Relaxed structures from a DFT study of Ti at the coincidence interface of Ru(0001) with Ta-terminated WC-type TaN(0001)

They can include metastable forms and reference structures, such as a clean host or a free molecule. Learned potentials proposed many of the starting structures, and made any amorphous part.

A periodic cell (N39Ru95Ta52Ti), relaxed in r2SCAN with the first 42 atoms held:
187
Lattice="10.8172 0 0 -5.4086 9.368 0 -5.4086 3.1227 23.8692" pbc="T T T"
Ru -0.046 1.542 0.071
Ru 8.016 1.461 0.108
Ru 2.66 1.69 0.108
Ru -1.348 3.868 0.1
Ru 1.404 4 0.096
Ru -2.651 6.147 0.096
Ru -0.004 6.244 0.089
Ru 5.537 6.213 0.108
Ru 2.725 6.268 0.1
Ru -4.056 8.632 0.071
Ru -1.39 8.596 0.1
Ru 1.235 8.585 0.096
Ru 4.089 8.559 0.071
Ru 5.303 1.584 0.248
Ru 6.787 3.802 0.248
Ru 4.124 3.978 0.248
N 0.848 2.87 20.222
N -6.237 6.509 20.219
N -3.352 7.193 20.222
N 2.492 8.669 20.222
N -5.413 9.367 20.196
N -2.526 10.082 20.219
N -7.475 11.509 20.219
N 3.747 3.616 20.254
N -4.156 4.309 20.254
N -1.231 5.017 20.259
N 1.672 5.795 20.259
N -0.453 7.92 20.259
N 0.396 10.807 20.254
Ta 5.404 3.121 21.706
Ta -2.441 3.787 21.707
Ta 0.52 4.522 21.709
Ta 3.342 5.363 21.707
Ta -4.619 5.99 21.709
Ta -1.757 6.651 21.709
Ta 1.225 7.559 21.709
Ta -6.657 8.221 21.673
Ta -3.798 8.862 21.673
Ta -0.914 9.583 21.707
Ta -8.734 10.367 21.709
Ta -5.783 11.017 21.673
Ta -2.886 11.743 21.709
Ru -0.008 4.677 2.218
Ru -1.365 7.027 2.221
Ru 1.348 7.023 2.219
Ru 4.093 7.018 2.247
Ru -5.42 9.365 2.243
Ru -1.39 2.301 2.254
Ru 1.314 2.348 2.258
Ru 6.748 2.293 2.322
Ru 4.011 2.367 2.317
Ru -2.702 4.663 2.276
Ru 2.706 4.701 2.269
Ru 5.441 4.7 2.318
Ru -4.044 7.045 2.264
Ru 2.702 9.336 2.263
Ru -2.732 9.405 2.251
Ru -0.032 9.364 2.273
Ru -0.012 6.239 4.343
Ru -0.019 1.55 4.361
Ru 5.381 1.548 4.395
Ru 8.102 1.535 4.404
Ru 2.672 1.566 4.381
Ru -1.366 3.894 4.354
Ru 1.335 3.905 4.362
Ru 4.045 3.911 4.408
Ru 6.76 3.894 4.399
Ru -2.708 6.242 4.364
Ru 2.699 6.244 4.366
Ru 5.412 6.253 4.384
Ru -4.067 8.593 4.372
Ru -1.372 8.587 4.365
Ru 1.332 8.573 4.354
Ru 4.055 8.575 4.363
Ru -1.375 2.327 6.517
Ru 1.32 2.334 6.538
Ru 4.035 2.33 6.542
Ru 6.746 2.336 6.525
Ru -2.725 4.68 6.53
Ru -0.034 4.666 6.504
Ru 2.68 4.668 6.53
Ru 5.394 4.686 6.543
Ru -4.067 7.035 6.535
Ru -1.366 7.036 6.502
Ru 1.349 7.007 6.506
Ru 4.054 7.014 6.536
Ru 2.698 9.345 6.527
Ru -5.432 9.364 6.537
Ru -2.723 9.378 6.534
Ru 0.004 9.365 6.532
Ru -1.417 3.89 8.626
Ru 1.288 3.882 8.628
Ru -0.022 6.226 8.575
Ru 2.712 6.205 8.627
Ru -2.717 6.275 8.619
Ru 1.347 8.532 8.624
Ru -1.353 8.623 8.619
Ru -0.039 1.534 8.654
Ru 5.388 1.549 8.663
Ti 8.07 1.506 8.739
Ru 2.657 1.577 8.67
Ru 4.032 3.885 8.662
Ru 6.733 3.918 8.663
Ru 5.422 6.248 8.67
Ru -4.073 8.609 8.659
Ru 4.073 8.553 8.667
Ru -0.16 4.706 10.693
Ru 1.347 6.868 10.685
Ru -1.284 7.098 10.66
Ru -1.474 2.296 10.839
Ru 4.059 2.346 10.815
Ru 1.223 2.378 10.824
Ru 2.64 4.592 10.772
Ru 5.364 4.639 10.813
Ru -2.788 4.747 10.77
Ru 4.074 6.927 10.817
Ru -3.973 7.081 10.818
Ru -5.439 9.364 10.833
Ru -2.676 9.427 10.811
Ru 0.085 9.358 10.766
Ru 6.687 2.385 10.889
Ru 2.707 9.164 10.882
Ta 2.533 2.374 13.073
Ta 5.421 3.125 13.093
Ta -2.414 3.805 13.081
Ta 0.542 4.537 13.083
Ta 3.345 5.363 13.076
Ta -4.613 5.999 13.072
Ta -1.735 6.647 13.076
Ta 1.236 7.569 13.082
Ta -6.65 8.221 13.099
Ta -3.791 8.862 13.089
Ta -0.899 9.584 13.072
Ta 2.117 10.385 13.068
Ta -5.767 11.034 13.094
N 3.756 3.616 14.534
N -4.145 4.312 14.532
N -1.211 5.027 14.534
N 1.68 5.805 14.536
N -0.441 7.92 14.527
N 0.406 10.81 14.536
N -2.052 2.151 14.567
N 0.862 2.877 14.563
N 4.584 6.513 14.563
N -3.346 7.194 14.553
N 2.502 8.677 14.561
N -5.405 9.374 14.577
N -2.518 10.079 14.558
Ta 2.503 2.409 15.956
Ta 5.411 3.123 15.955
Ta -2.485 3.838 15.956
Ta 0.43 4.571 15.955
Ta 3.336 5.297 15.955
Ta -4.57 6 15.955
Ta -1.661 6.718 15.951
Ta 1.245 7.455 15.954
Ta -6.656 8.174 15.963
Ta -3.744 8.884 15.96
Ta -0.84 9.608 15.952
Ta 2.077 10.332 15.957
Ta -5.816 11.053 15.963
N 0.841 2.892 17.392
N 3.748 3.611 17.394
N -4.155 4.319 17.394
N -1.24 5.042 17.394
N 1.666 5.774 17.395
N -6.237 6.485 17.391
N -3.324 7.196 17.39
N -0.422 7.925 17.393
N 2.487 8.652 17.392
N -5.407 9.369 17.389
N -2.495 10.091 17.39
N 0.409 10.809 17.393
N -7.489 11.531 17.392
Ta 5.407 3.122 18.833
Ta -2.49 3.836 18.829
Ta 0.424 4.569 18.834
Ta 3.329 5.294 18.829
Ta -4.574 5.998 18.826
Ta -1.666 6.716 18.833
Ta 1.238 7.451 18.833
Ta -6.661 8.17 18.815
Ta -3.747 8.883 18.814
Ta -0.843 9.605 18.828
Ta -8.746 10.329 18.826
Ta -5.821 11.05 18.816
Ta -2.91 11.776 18.826

A periodic cell (N39Ru95Ta52Ti), relaxed in r2SCAN with the first 42 atoms held:
187
Lattice="10.8172 0 0 -5.4086 9.368 0 -5.4086 3.1227 23.8692" pbc="T T T"
Ru -0.046 1.542 0.071
Ru 8.016 1.461 0.108
Ru 2.66 1.69 0.108
Ru -1.348 3.868 0.1
Ru 1.404 4 0.096
Ru -2.651 6.147 0.096
Ru -0.004 6.244 0.089
Ru 5.537 6.213 0.108
Ru 2.725 6.268 0.1
Ru -4.056 8.632 0.071
Ru -1.39 8.596 0.1
Ru 1.235 8.585 0.096
Ru 4.089 8.559 0.071
Ru 5.303 1.584 0.248
Ru 6.787 3.802 0.248
Ru 4.124 3.978 0.248
N 0.848 2.87 20.222
N -6.237 6.509 20.219
N -3.352 7.193 20.222
N 2.492 8.669 20.222
N -5.413 9.367 20.196
N -2.526 10.082 20.219
N -7.475 11.509 20.219
N 3.747 3.616 20.254
N -4.156 4.309 20.254
N -1.231 5.017 20.259
N 1.672 5.795 20.259
N -0.453 7.92 20.259
N 0.396 10.807 20.254
Ta 5.404 3.121 21.706
Ta -2.441 3.787 21.707
Ta 0.52 4.522 21.709
Ta 3.342 5.363 21.707
Ta -4.619 5.99 21.709
Ta -1.757 6.651 21.709
Ta 1.225 7.559 21.709
Ta -6.657 8.221 21.673
Ta -3.798 8.862 21.673
Ta -0.914 9.583 21.707
Ta -8.734 10.367 21.709
Ta -5.783 11.017 21.673
Ta -2.886 11.743 21.709
Ru -0.007 4.681 2.221
Ru -1.363 7.032 2.221
Ru 1.352 7.029 2.225
Ru -5.418 9.369 2.241
Ru -2.728 9.411 2.248
Ru -1.384 2.309 2.258
Ru 6.748 2.302 2.317
Ru 1.318 2.355 2.258
Ru 4.016 2.372 2.321
Ru -2.697 4.667 2.273
Ru 2.709 4.705 2.268
Ru 5.446 4.703 2.319
Ru -4.043 7.05 2.266
Ru 4.097 7.026 2.253
Ru 2.711 9.339 2.261
Ru -0.032 9.369 2.266
Ru -0.006 6.251 4.345
Ru 1.339 8.579 4.35
Ru 8.111 1.55 4.37
Ru -0.017 1.569 4.36
Ru 2.68 1.576 4.383
Ru 5.39 1.564 4.407
Ru -1.36 3.898 4.366
Ru 1.339 3.913 4.361
Ru 4.053 3.919 4.409
Ru 6.763 3.9 4.41
Ru -2.705 6.253 4.364
Ru 2.7 6.256 4.355
Ru 5.424 6.264 4.375
Ru -4.058 8.597 4.363
Ru -1.367 8.597 4.362
Ru 4.057 8.586 4.393
Ru -1.374 2.33 6.543
Ru 1.329 2.348 6.537
Ru 4.044 2.347 6.546
Ru 6.761 2.346 6.545
Ru -2.717 4.704 6.528
Ru -0.024 4.683 6.502
Ru 2.688 4.683 6.523
Ru 5.401 4.701 6.547
Ru 1.366 7.025 6.507
Ru 4.067 7.027 6.521
Ru -4.063 7.051 6.548
Ru -1.359 7.053 6.505
Ru -5.413 9.376 6.518
Ru -2.715 9.39 6.534
Ru 0.002 9.377 6.523
Ru 2.704 9.371 6.518
Ru -1.403 3.899 8.622
Ru 1.302 3.898 8.622
Ru 2.717 6.219 8.618
Ru -2.702 6.297 8.629
Ru -0.005 6.253 8.573
Ru -1.346 8.641 8.623
Ru 1.362 8.561 8.614
Ru 8.107 1.543 8.669
Ru -0.031 1.575 8.659
Ru 2.671 1.59 8.668
Ru 5.413 1.569 8.662
Ru 4.044 3.906 8.665
Ru 6.746 3.918 8.666
Ru 5.443 6.26 8.679
Ru -4.043 8.618 8.658
Ti 4.073 8.57 8.744
Ru -0.128 4.739 10.676
Ru 1.372 6.912 10.667
Ru -1.258 7.119 10.678
Ru -1.431 2.347 10.811
Ru 1.245 2.402 10.82
Ru 4.093 2.358 10.819
Ru 6.73 2.377 10.822
Ru 2.653 4.607 10.768
Ru 5.391 4.638 10.816
Ru -2.762 4.766 10.771
Ru -3.977 7.103 10.82
Ru 2.716 9.267 10.847
Ru -2.66 9.447 10.82
Ru 0.089 9.385 10.762
Ru 4.074 6.904 10.895
Ru -5.388 9.39 10.884
Ta 2.52 2.365 13.073
Ta 5.411 3.12 13.094
Ta -2.436 3.792 13.073
Ta 0.528 4.521 13.079
Ta 3.344 5.349 13.082
Ta -4.621 5.996 13.079
Ta -1.755 6.639 13.079
Ta 1.213 7.555 13.077
Ta -6.652 8.239 13.086
Ta -3.795 8.858 13.097
Ta -0.912 9.569 13.072
Ta 2.082 10.36 13.076
Ta -5.782 11.025 13.099
N 3.751 3.612 14.536
N -4.155 4.308 14.535
N -1.225 5.017 14.529
N 1.671 5.794 14.528
N -0.454 7.91 14.529
N 0.397 10.804 14.533
N -2.065 2.14 14.561
N 0.854 2.867 14.562
N 4.579 6.51 14.564
N -3.354 7.191 14.56
N 2.491 8.667 14.56
N -5.409 9.367 14.583
N -2.523 10.075 14.563
Ta 2.498 2.404 15.957
Ta 5.406 3.119 15.957
Ta -2.492 3.832 15.954
Ta 0.423 4.564 15.952
Ta 3.331 5.292 15.956
Ta -4.577 5.996 15.957
Ta -1.668 6.712 15.953
Ta 1.238 7.449 15.951
Ta -6.663 8.169 15.962
Ta -3.75 8.88 15.964
Ta -0.847 9.602 15.954
Ta 2.07 10.325 15.957
Ta -5.822 11.047 15.963
N 0.837 2.889 17.392
N 3.744 3.607 17.394
N -4.159 4.315 17.394
N -1.245 5.037 17.393
N 1.661 5.771 17.393
N -6.242 6.482 17.392
N -3.328 7.193 17.392
N -0.426 7.92 17.393
N 2.482 8.647 17.391
N -5.412 9.366 17.39
N -2.499 10.088 17.392
N 0.405 10.805 17.394
N -7.494 11.527 17.391
Ta 5.405 3.12 18.834
Ta -2.493 3.834 18.829
Ta 0.421 4.567 18.833
Ta 3.327 5.292 18.829
Ta -4.576 5.997 18.827
Ta -1.668 6.714 18.833
Ta 1.236 7.449 18.833
Ta -6.664 8.168 18.815
Ta -3.749 8.881 18.816
Ta -0.845 9.603 18.829
Ta -8.748 10.327 18.827
Ta -5.824 11.049 18.816
Ta -2.912 11.775 18.827

A periodic cell (N39Ru95Ta52Ti), relaxed in r2SCAN with the first 42 atoms held:
187
Lattice="10.8172 0 0 -5.4086 9.368 0 -5.4086 3.1227 23.8692" pbc="T T T"
Ru -0.046 1.542 0.071
Ru 8.016 1.461 0.108
Ru 2.66 1.69 0.108
Ru -1.348 3.868 0.1
Ru 1.404 4 0.096
Ru -2.651 6.147 0.096
Ru -0.004 6.244 0.089
Ru 5.537 6.213 0.108
Ru 2.725 6.268 0.1
Ru -4.056 8.632 0.071
Ru -1.39 8.596 0.1
Ru 1.235 8.585 0.096
Ru 4.089 8.559 0.071
Ru 5.303 1.584 0.248
Ru 6.787 3.802 0.248
Ru 4.124 3.978 0.248
N 0.848 2.87 20.222
N -6.237 6.509 20.219
N -3.352 7.193 20.222
N 2.492 8.669 20.222
N -5.413 9.367 20.196
N -2.526 10.082 20.219
N -7.475 11.509 20.219
N 3.747 3.616 20.254
N -4.156 4.309 20.254
N -1.231 5.017 20.259
N 1.672 5.795 20.259
N -0.453 7.92 20.259
N 0.396 10.807 20.254
Ta 5.404 3.121 21.706
Ta -2.441 3.787 21.707
Ta 0.52 4.522 21.709
Ta 3.342 5.363 21.707
Ta -4.619 5.99 21.709
Ta -1.757 6.651 21.709
Ta 1.225 7.559 21.709
Ta -6.657 8.221 21.673
Ta -3.798 8.862 21.673
Ta -0.914 9.583 21.707
Ta -8.734 10.367 21.709
Ta -5.783 11.017 21.673
Ta -2.886 11.743 21.709
Ru -0.01 4.676 2.224
Ru -1.363 7.028 2.226
Ru 1.352 7.027 2.218
Ru -5.414 9.365 2.236
Ru -1.385 2.308 2.252
Ru 1.313 2.348 2.267
Ru 6.747 2.299 2.324
Ru 4.015 2.367 2.322
Ru -2.696 4.661 2.275
Ru 2.71 4.703 2.267
Ru 5.443 4.701 2.32
Ru -4.042 7.049 2.259
Ru 4.095 7.021 2.251
Ru 2.705 9.335 2.259
Ru -2.73 9.408 2.252
Ru -0.03 9.365 2.271
Ru -0.011 6.248 4.335
Ru 8.1 1.538 4.373
Ru -0.014 1.556 4.364
Ru 2.676 1.569 4.386
Ru 5.391 1.557 4.411
Ru -1.36 3.889 4.388
Ru 1.339 3.903 4.35
Ru 4.051 3.912 4.409
Ru 6.76 3.886 4.402
Ru 2.706 6.249 4.364
Ru -2.702 6.251 4.358
Ru 5.415 6.258 4.384
Ru -4.061 8.595 4.372
Ru -1.369 8.589 4.365
Ru 1.343 8.576 4.362
Ru 4.054 8.576 4.371
Ru -1.376 2.324 6.52
Ru 1.316 2.346 6.548
Ru 4.04 2.336 6.547
Ru -2.721 4.696 6.511
Ru -0.016 4.681 6.489
Ru 2.684 4.67 6.527
Ru 5.401 4.686 6.546
Ru -4.058 7.038 6.537
Ru -1.362 7.038 6.509
Ru 1.354 7.011 6.503
Ru 4.059 7.017 6.536
Ru -5.419 9.365 6.534
Ru -2.717 9.382 6.535
Ru 0.004 9.364 6.526
Ru 2.703 9.351 6.541
Ru 6.763 2.342 6.554
Ru 1.294 3.884 8.63
Ru 2.719 6.209 8.622
Ru -2.701 6.3 8.637
Ru -0.015 6.252 8.585
Ru 1.369 8.545 8.623
Ru -1.353 8.627 8.621
Ru -0.028 1.539 8.665
Ru 8.073 1.496 8.677
Ru 2.657 1.583 8.671
Ru 5.407 1.562 8.666
Ti -1.407 3.856 8.66
Ru 4.032 3.891 8.662
Ru 6.731 3.901 8.673
Ru 5.431 6.25 8.665
Ru -4.067 8.612 8.657
Ru 4.064 8.563 8.658
Ru -0.23 4.702 10.706
Ru 1.357 6.878 10.679
Ru -1.268 7.12 10.69
Ru 1.213 2.394 10.828
Ru 4.079 2.35 10.82
Ru 6.713 2.382 10.828
Ru 2.644 4.597 10.768
Ru 5.346 4.631 10.811
Ru -2.85 4.809 10.834
Ru 4.084 6.949 10.816
Ru -3.979 7.109 10.815
Ru 2.693 9.212 10.826
Ru -5.433 9.363 10.842
Ru -2.681 9.44 10.816
Ru 0.078 9.37 10.763
Ru -1.455 2.305 10.856
Ta 2.528 2.368 13.07
Ta 5.418 3.122 13.094
Ta -2.404 3.787 13.071
Ta 0.545 4.539 13.066
Ta 3.343 5.366 13.07
Ta -4.614 5.996 13.07
Ta -1.744 6.648 13.09
Ta 1.222 7.565 13.08
Ta -6.657 8.222 13.093
Ta -3.793 8.861 13.093
Ta -0.906 9.579 13.073
Ta 2.098 10.364 13.072
Ta -5.769 11.014 13.096
N 3.753 3.615 14.529
N -4.147 4.311 14.529
N -1.216 5.023 14.533
N 1.674 5.8 14.529
N -0.446 7.918 14.531
N 0.404 10.808 14.532
N -2.056 2.144 14.564
N 0.856 2.879 14.556
N 4.579 6.511 14.561
N -3.35 7.191 14.559
N 2.499 8.674 14.561
N -5.408 9.367 14.58
N -2.521 10.078 14.559
Ta 2.501 2.408 15.954
Ta 5.41 3.123 15.953
Ta -2.488 3.834 15.953
Ta 0.427 4.568 15.95
Ta 3.333 5.295 15.952
Ta -4.574 5.998 15.954
Ta -1.664 6.716 15.954
Ta 1.241 7.453 15.953
Ta -6.659 8.171 15.963
Ta -3.747 8.882 15.962
Ta -0.843 9.606 15.953
Ta 2.075 10.329 15.956
Ta -5.818 11.05 15.962
N 0.84 2.891 17.391
N 3.746 3.61 17.392
N -4.157 4.317 17.392
N -1.242 5.039 17.393
N 1.664 5.772 17.392
N -6.24 6.484 17.39
N -3.326 7.194 17.392
N -0.424 7.923 17.393
N 2.485 8.65 17.392
N -5.409 9.367 17.389
N -2.497 10.09 17.39
N 0.408 10.808 17.393
N -7.491 11.529 17.391
Ta 5.406 3.122 18.832
Ta -2.491 3.835 18.828
Ta 0.423 4.567 18.833
Ta 3.328 5.293 18.828
Ta -4.575 5.997 18.826
Ta -1.667 6.715 18.833
Ta 1.237 7.45 18.833
Ta -6.662 8.169 18.815
Ta -3.748 8.882 18.815
Ta -0.844 9.604 18.829
Ta -8.747 10.328 18.826
Ta -5.822 11.05 18.815
Ta -2.911 11.775 18.826

A periodic cell (N39Ru95Ta52Ti), relaxed in r2SCAN with the first 42 atoms held:
187
Lattice="10.8172 0 0 -5.4086 9.368 0 -5.4086 3.1227 23.8692" pbc="T T T"
Ru -0.046 1.542 0.071
Ru 8.016 1.461 0.108
Ru 2.66 1.69 0.108
Ru -1.348 3.868 0.1
Ru 1.404 4 0.096
Ru -2.651 6.147 0.096
Ru -0.004 6.244 0.089
Ru 5.537 6.213 0.108
Ru 2.725 6.268 0.1
Ru -4.056 8.632 0.071
Ru -1.39 8.596 0.1
Ru 1.235 8.585 0.096
Ru 4.089 8.559 0.071
Ru 5.303 1.584 0.248
Ru 6.787 3.802 0.248
Ru 4.124 3.978 0.248
N 0.848 2.87 20.222
N -6.237 6.509 20.219
N -3.352 7.193 20.222
N 2.492 8.669 20.222
N -5.413 9.367 20.196
N -2.526 10.082 20.219
N -7.475 11.509 20.219
N 3.747 3.616 20.254
N -4.156 4.309 20.254
N -1.231 5.017 20.259
N 1.672 5.795 20.259
N -0.453 7.92 20.259
N 0.396 10.807 20.254
Ta 5.404 3.121 21.706
Ta -2.441 3.787 21.707
Ta 0.52 4.522 21.709
Ta 3.342 5.363 21.707
Ta -4.619 5.99 21.709
Ta -1.757 6.651 21.709
Ta 1.225 7.559 21.709
Ta -6.657 8.221 21.673
Ta -3.798 8.862 21.673
Ta -0.914 9.583 21.707
Ta -8.734 10.367 21.709
Ta -5.783 11.017 21.673
Ta -2.886 11.743 21.709
Ru -1.373 2.305 2.246
Ru 0.003 4.68 2.226
Ru -1.353 7.029 2.226
Ru 1.363 7.028 2.219
Ru 4.106 7.024 2.247
Ru -5.405 9.369 2.236
Ru 6.758 2.297 2.317
Ru 1.326 2.351 2.262
Ru 4.026 2.37 2.323
Ru -2.688 4.669 2.272
Ru 2.719 4.705 2.271
Ru 5.453 4.703 2.327
Ru -4.026 7.048 2.265
Ru 2.717 9.338 2.262
Ru -2.718 9.407 2.256
Ru -0.017 9.368 2.269
Ru 0.015 6.243 4.337
Ru 8.126 1.541 4.381
Ru 0.002 1.561 4.37
Ru 2.697 1.57 4.384
Ru 5.41 1.558 4.409
Ru -1.333 3.895 4.354
Ru 1.357 3.91 4.364
Ru 4.073 3.917 4.41
Ru 6.777 3.896 4.393
Ru -2.684 6.252 4.387
Ru 2.725 6.253 4.362
Ru 5.437 6.257 4.377
Ru -4.039 8.604 4.368
Ru -1.354 8.597 4.357
Ru 1.363 8.582 4.364
Ru 4.074 8.582 4.372
Ru -1.343 2.337 6.531
Ru 1.356 2.343 6.54
Ru 4.07 2.34 6.545
Ru 6.786 2.344 6.543
Ru -2.69 4.689 6.504
Ru -0.002 4.687 6.508
Ru 2.718 4.678 6.521
Ru -4.026 7.043 6.531
Ru 1.39 7.019 6.502
Ru 4.095 7.024 6.533
Ru -1.325 7.053 6.497
Ru -5.39 9.371 6.532
Ru -2.683 9.38 6.545
Ru 0.024 9.371 6.532
Ru 2.733 9.36 6.54
Ru 5.44 4.7 6.551
Ru -1.353 3.898 8.619
Ru 1.337 3.901 8.621
Ru 0.041 6.249 8.588
Ru 2.776 6.22 8.609
Ru 1.407 8.567 8.626
Ru 8.135 1.538 8.668
Ru -0.004 1.554 8.657
Ru 2.705 1.587 8.671
Ru 5.449 1.576 8.666
Ru 4.083 3.902 8.66
Ru 6.777 3.913 8.661
Ti -2.647 6.285 8.681
Ru 5.459 6.255 8.671
Ru -4.03 8.638 8.668
Ru 4.109 8.573 8.656
Ru -1.326 8.65 8.654
Ru -0.08 4.745 10.665
Ru 1.454 6.912 10.665
Ru -1.398 2.361 10.809
Ru 1.267 2.407 10.816
Ru 4.136 2.368 10.822
Ru 6.773 2.394 10.81
Ru 2.696 4.606 10.759
Ru 5.44 4.658 10.825
Ru -2.708 4.812 10.805
Ru 4.142 6.966 10.819
Ru -1.11 7.176 10.783
Ru 2.746 9.267 10.82
Ru -5.39 9.383 10.842
Ru 0.146 9.424 10.773
Ru -2.643 9.451 10.822
Ru -3.909 7.117 10.861
Ta 2.514 2.364 13.072
Ta 5.391 3.112 13.096
Ta -2.461 3.775 13.064
Ta 0.502 4.516 13.075
Ta 3.317 5.368 13.071
Ta -4.66 5.988 13.08
Ta -1.825 6.639 13.083
Ta 1.174 7.549 13.071
Ta -6.677 8.226 13.09
Ta -3.815 8.858 13.097
Ta -0.931 9.563 13.074
Ta 2.068 10.349 13.075
Ta -5.793 11.017 13.093
N 3.733 3.613 14.53
N -4.177 4.31 14.534
N -1.249 5.015 14.525
N 1.647 5.792 14.522
N -0.479 7.905 14.534
N 0.38 10.8 14.531
N -2.078 2.144 14.559
N 0.84 2.864 14.556
N 4.555 6.512 14.566
N -3.376 7.192 14.572
N 2.468 8.667 14.554
N -5.429 9.364 14.581
N -2.538 10.072 14.562
Ta 0.407 4.563 15.948
Ta 1.22 7.447 15.949
Ta 2.485 2.404 15.955
Ta 5.392 3.119 15.954
Ta -2.506 3.831 15.951
Ta 3.313 5.292 15.952
Ta -4.594 5.996 15.959
Ta -1.685 6.711 15.956
Ta -6.68 8.168 15.962
Ta -3.766 8.879 15.965
Ta -0.861 9.601 15.953
Ta 2.056 10.325 15.955
Ta -5.835 11.046 15.961
N 0.827 2.888 17.39
N 3.734 3.607 17.392
N -4.169 4.314 17.393
N -1.255 5.035 17.392
N 1.65 5.77 17.391
N -6.254 6.482 17.392
N -3.34 7.193 17.394
N -0.436 7.92 17.393
N 2.471 8.646 17.39
N -5.423 9.366 17.39
N -2.509 10.088 17.391
N 0.396 10.805 17.393
N -7.504 11.526 17.39
Ta 5.4 3.12 18.833
Ta -2.498 3.834 18.828
Ta 0.416 4.566 18.832
Ta 3.321 5.292 18.828
Ta -4.582 5.997 18.827
Ta -1.673 6.713 18.834
Ta 1.23 7.449 18.832
Ta -6.67 8.168 18.815
Ta -3.755 8.881 18.816
Ta -0.85 9.603 18.829
Ta -8.753 10.326 18.826
Ta -5.829 11.049 18.814
Ta -2.917 11.774 18.826
